Relaxed structures: Si/Ge on Si0.95Ge0.05(110)

Each layer is strained to the substrate's lattice, and an alloy is one quasirandom cell.

Bulk Ge, strained in its (110) plane (Ge4), relaxed in r2SCAN+rVV10:
{"group": "Imma", "cell": {"a": 3.849, "b": 4.077, "c": 5.443}, "sites": [["Ge", "4e", 0, 0.25, 0.8794]]}

A superlattice of the two layers (Ge16Si16), relaxed in r2SCAN:
32
Lattice="3.8488 0 0 0 5.443 0 0 0 31.6514" pbc="T T T"
Si 1.924 4.097 0.984
Si 0 5.428 0.984
Si 0 1.366 2.883
Si 1.924 2.717 2.883
Si 1.924 4.084 4.797
Si 0 5.441 4.797
Si 0 1.362 6.714
Si 1.924 2.72 6.714
Si 1.924 4.084 8.631
Si 0 5.441 8.631
Si 0 1.363 10.548
Si 1.924 2.719 10.548
Si 1.924 4.087 12.462
Si 0 5.438 12.462
Si 0 1.376 14.36
Si 1.924 2.706 14.36
Ge 0 0.037 16.335
Ge 1.924 4.046 16.335
Ge 0 1.333 18.389
Ge 1.924 2.749 18.389
Ge 0 0.025 20.433
Ge 1.924 4.057 20.433
Ge 0 1.336 22.475
Ge 1.924 2.746 22.475
Ge 0 0.025 24.517
Ge 1.924 4.057 24.517
Ge 0 1.335 26.56
Ge 1.924 2.747 26.56
Ge 0 0.028 28.605
Ge 1.924 4.054 28.605
Ge 0 1.324 30.66
Ge 1.924 2.758 30.66
